Relaxed crystal structures

Zr4ON3 (Pm-3m), relaxed in PBEsol:
{"group": "Pm-3m", "cell": {"a": 4.547}, "sites": [["Zr", "1a", 0, 0, 0], ["Zr", "3c", 0, 0.5, 0.5], ["N", "3d", 0.5, 0, 0], ["O", "1b", 0.5, 0.5, 0.5]]}

Sr3Zr2O6 (Cmc21), relaxed in r2SCAN:
{"group": "Cmc2_1", "cell": {"a": 20.72, "b": 5.87, "c": 5.849}, "sites": [["Sr", "4a", 0, 0.269, 0.025], ["Sr", "8b", 0.1875, 0.7335, 0.4929], ["Zr", "8b", 0.0991, 0.2481, 0.5107], ["O", "8b", 0.198, 0.6919, 0.0485], ["O", "8b", 0.0878, 0.5206, 0.2895], ["O", "8b", 0.107, 0.0308, 0.2363]]}

Ca2Zr4Ru3O2 (I4/mmm), relaxed in r2SCAN:
{"group": "I4/mmm", "cell": {"a": 3.309, "c": 33.418}, "sites": [["Ru", "2a", 0, 0, 0], ["Ru", "4e", 0, 0, 0.0975], ["Zr", "4e", 0, 0, 0.4518], ["Zr", "4e", 0, 0, 0.3559], ["Ca", "4e", 0, 0, 0.2141], ["O", "4e", 0, 0, 0.2869]]}

Zr5RuN3 (P4/mmm), relaxed in r2SCAN:
{"group": "P4/mmm", "cell": {"a": 3.255, "c": 12.284}, "sites": [["Ru", "1a", 0, 0, 0], ["Zr", "2h", 0.5, 0.5, 0.1305], ["Zr", "2g", 0, 0, 0.3075], ["Zr", "1d", 0.5, 0.5, 0.5], ["N", "2h", 0.5, 0.5, 0.3197], ["N", "1b", 0, 0, 0.5]]}

Zr10Ru3N6 (I4/mmm), relaxed in r2SCAN:
{"group": "I4/mmm", "cell": {"a": 3.252, "c": 51.386}, "sites": [["Ru", "2a", 0, 0, 0], ["Ru", "4e", 0, 0, 0.0632], ["Zr", "4e", 0, 0, 0.4681], ["Zr", "4e", 0, 0, 0.4051], ["Zr", "4e", 0, 0, 0.1376], ["Zr", "4e", 0, 0, 0.318], ["Zr", "4e", 0, 0, 0.2282], ["N", "4e", 0, 0, 0.3606], ["N", "4e", 0, 0, 0.1829], ["N", "4e", 0, 0, 0.2731]]}

Zr8Ru2N5 (P4/mmm), relaxed in r2SCAN:
{"group": "P4/mmm", "cell": {"a": 3.258, "c": 20.106}, "sites": [["Zr", "1a", 0, 0, 0], ["Ru", "2h", 0.5, 0.5, 0.0809], ["Zr", "2g", 0, 0, 0.1614], ["Zr", "2h", 0.5, 0.5, 0.2754], ["Zr", "2g", 0, 0, 0.3834], ["Zr", "1d", 0.5, 0.5, 0.5], ["N", "2g", 0, 0, 0.2721], ["N", "2h", 0.5, 0.5, 0.3881], ["N", "1b", 0, 0, 0.5]]}

Zr8Ru2N5 (P4/nmm), relaxed in r2SCAN:
{"group": "P4/nmm", "origin": 2, "cell": {"a": 3.253, "c": 40.255}, "sites": [["Zr", "2c", 0.25, 0.25, 0.03], ["Zr", "2c", 0.25, 0.25, 0.141], ["Zr", "2c", 0.25, 0.25, 0.2214], ["Zr", "2c", 0.25, 0.25, 0.3018], ["Zr", "2c", 0.25, 0.25, 0.4133], ["Zr", "2c", 0.25, 0.25, 0.914], ["Zr", "2c", 0.25, 0.25, 0.6436], ["Zr", "2c", 0.25, 0.25, 0.5276], ["Ru", "2c", 0.25, 0.25, 0.8191], ["Ru", "2c", 0.25, 0.25, 0.7381], ["N", "2c", 0.25, 0.25, 0.0842], ["N", "2c", 0.25, 0.25, 0.3588], ["N", "2c", 0.25, 0.25, 0.4703], ["N", "2c", 0.25, 0.25, 0.972], ["N", "2c", 0.25, 0.25, 0.5857]]}

Zr8Ru2N5 (P-3m1), relaxed in r2SCAN:
{"group": "P-3m1", "cell": {"a": 3.22, "c": 24.285}, "sites": [["N", "1a", 0, 0, 0], ["Zr", "2d", "1/3", "2/3", 0.0556], ["N", "2d", "1/3", "2/3", 0.8906], ["Zr", "2c", 0, 0, 0.1656], ["Ru", "2d", "1/3", "2/3", 0.2488], ["Zr", "2c", 0, 0, 0.3351], ["N", "2d", "1/3", "2/3", 0.6123], ["Zr", "2d", "1/3", "2/3", 0.4434]]}
